Relaxed crystal structures

KY2InTe4 (R-3m), relaxed in r2SCAN+rVV10:
{"group": "R-3m", "cell": {"a": 4.423, "c": 48.327}, "sites": [["In", "3a", 0, 0, 0], ["K", "3b", 0, 0, 0.5], ["Y", "6c", 0, 0, 0.251], ["Te", "6c", 0, 0, 0.3792], ["Te", "6c", 0, 0, 0.1181]]}

YInTeSe (R3m), relaxed in r2SCAN+rVV10:
{"group": "R3m", "cell": {"a": 4.245, "c": 23.58}, "sites": [["In", "3a", 0, 0, 0], ["Y", "3a", 0, 0, 0.4933], ["Te", "3a", 0, 0, 0.2397], ["Se", "3a", 0, 0, 0.7634]]}

InAlSi2Te6 (R3), relaxed in r2SCAN+rVV10:
{"group": "R3", "cell": {"a": 6.972, "c": 21.479}, "sites": [["In", "3a", 0, 0, 0.3333], ["Al", "3a", 0, 0, 0.6662], ["Si", "3a", 0, 0, 0.0528], ["Si", "3a", 0, 0, 0.9458], ["Te", "9b", 0.9804, 0.3365, 0.0847], ["Te", "9b", 0.9824, 0.6439, 0.9146]]}

ScInSi2Te6 (R3), relaxed in r2SCAN+rVV10:
{"group": "R3", "cell": {"a": 7.054, "c": 21.634}, "sites": [["In", "3a", 0, 0, 0.3333], ["Sc", "3a", 0, 0, 0.6663], ["Si", "3a", 0, 0, 0.0534], ["Si", "3a", 0, 0, 0.9469], ["Te", "9b", 0.9927, 0.3372, 0.0867], ["Te", "9b", 0.9936, 0.6565, 0.9131]]}

YInGe2Te6 (R3), relaxed in r2SCAN+rVV10:
{"group": "R3", "cell": {"a": 7.22, "c": 21.817}, "sites": [["In", "3a", 0, 0, 0.3333], ["Y", "3a", 0, 0, 0.6664], ["Ge", "3a", 0, 0, 0.0562], ["Ge", "3a", 0, 0, 0.9455], ["Te", "9b", 0.0085, 0.3477, 0.0891], ["Te", "9b", 0.0093, 0.663, 0.9111]]}

ScInSi2Te6 (R3), relaxed in r2SCAN:
{"group": "R3", "cell": {"a": 7.093, "c": 22.506}, "sites": [["In", "3a", 0, 0, 0.3333], ["Sc", "3a", 0, 0, 0.6665], ["Si", "3a", 0, 0, 0.0513], ["Si", "3a", 0, 0, 0.9489], ["Te", "9b", 0.9927, 0.3358, 0.0834], ["Te", "9b", 0.9932, 0.6575, 0.9165]]}

InGaSi2Te6 (R3), relaxed in r2SCAN+rVV10:
{"group": "R3", "cell": {"a": 6.984, "c": 21.39}, "sites": [["In", "3a", 0, 0, 0.3333], ["Ga", "3a", 0, 0, 0.6665], ["Si", "3a", 0, 0, 0.0533], ["Si", "3a", 0, 0, 0.9454], ["Te", "9b", 0.9837, 0.3367, 0.0858], ["Te", "9b", 0.9857, 0.6469, 0.9136]]}
